Relaxed surfaces of C9Be19B2 (P63mc)

Miller indices refer to the conventional cell with roughly a = 3.0 Å, c = 50.3 Å. A slab's termination, or an adsorbate's site, needn't be the most stable one. Unless it was free, the lattice is the bulk crystal's, which may come from another functional.

A (0001) slab (4 B, 38 Be and 18 C atoms), relaxed in r2SCAN with the first 48 atoms held:
60
Lattice="3.0531 0 0 -1.5266 2.6441 0 0 0 62.5672" pbc="T T F"
Be 1.527 0.881 11.932
C 0 1.763 12.586
Be 0 0 13.201
Be 0 1.763 14.449
C 0 0 15.073
Be 1.527 0.881 15.696
Be 0 0 16.944
C 1.527 0.881 17.569
Be 0 1.763 18.191
Be 1.527 0.881 19.438
C 0 1.763 20.064
Be 0 0 20.685
Be 0 1.763 21.933
C 0 0 22.56
Be 1.527 0.881 23.18
Be 0 0 24.428
C 1.527 0.881 25.057
Be 0 1.763 25.674
Be 1.527 0.881 26.922
C 0 1.763 27.553
Be 0 0 28.168
Be 0 1.763 29.417
C 0 0 30.047
Be 1.527 0.881 30.664
Be 0 0 31.903
C 1.527 0.881 32.533
Be 0 1.763 33.184
B 1.527 0.881 34.277
B 0 1.763 35.012
Be 1.527 0.881 35.977
Be 0 1.763 37.126
C 1.527 0.881 37.779
Be 0 0 38.395
Be 1.527 0.881 39.643
C 0 0 40.266
Be 0 1.763 40.889
Be 0 0 42.137
C 0 1.763 42.762
Be 1.527 0.881 43.384
Be 0 1.763 44.632
C 1.527 0.881 45.258
Be 0 0 45.878
Be 1.527 0.881 47.126
C 0 0 47.754
Be 0 1.763 48.373
Be 0 0 49.621
C 0 1.763 50.25
Be 1.527 0.881 50.867
Be 0 0 6.82
C 0 1.763 7.29
Be 1.527 0.881 7.958
B 0 1.763 9.093
B 1.527 0.881 9.806
Be 0 1.763 10.785
Be 0 1.763 52.121
C 1.527 0.881 52.746
Be 0 0 53.358
Be 1.527 0.881 54.644
C 0 0 55.274
Be 0 1.763 55.745

A (0001) slab (4 B, 38 Be and 18 C atoms), relaxed in r2SCAN with the first 48 atoms held:
60
Lattice="3.0531 0 0 -1.5266 2.6441 0 0 0 62.5582" pbc="T T F"
B 0 1.763 11.57
B 1.527 0.881 12.306
Be 0 1.763 13.27
Be 1.527 0.881 14.419
C 0 1.763 15.072
Be 0 0 15.688
Be 0 1.763 16.936
C 0 0 17.56
Be 1.527 0.881 18.182
Be 0 0 19.43
C 1.527 0.881 20.055
Be 0 1.763 20.677
Be 1.527 0.881 21.925
C 0 1.763 22.551
Be 0 0 23.172
Be 0 1.763 24.42
C 0 0 25.047
Be 1.527 0.881 25.666
Be 0 0 26.914
C 1.527 0.881 27.543
Be 0 1.763 28.161
Be 1.527 0.881 29.409
C 0 1.763 30.039
Be 0 0 30.655
Be 0 1.763 31.903
C 0 0 32.534
Be 1.527 0.881 33.15
Be 0 0 34.39
C 1.527 0.881 35.019
Be 0 1.763 35.671
B 1.527 0.881 36.763
B 0 1.763 37.499
Be 1.527 0.881 38.463
Be 0 1.763 39.612
C 1.527 0.881 40.265
Be 0 0 40.881
Be 1.527 0.881 42.129
C 0 0 42.753
Be 0 1.763 43.376
Be 0 0 44.624
C 0 1.763 45.248
Be 1.527 0.881 45.87
Be 0 1.763 47.118
C 1.527 0.881 47.744
Be 0 0 48.365
Be 1.527 0.881 49.613
C 0 0 50.24
Be 0 1.763 50.86
Be 1.527 0.881 6.831
C 0 0 7.299
Be 0 1.763 7.93
Be 0 0 9.204
C 0 1.763 9.816
Be 1.527 0.881 10.479
Be 0 0 52.112
C 0 1.763 52.737
Be 1.527 0.881 53.35
Be 0 1.763 54.635
C 1.527 0.881 55.264
Be 0 0 55.736
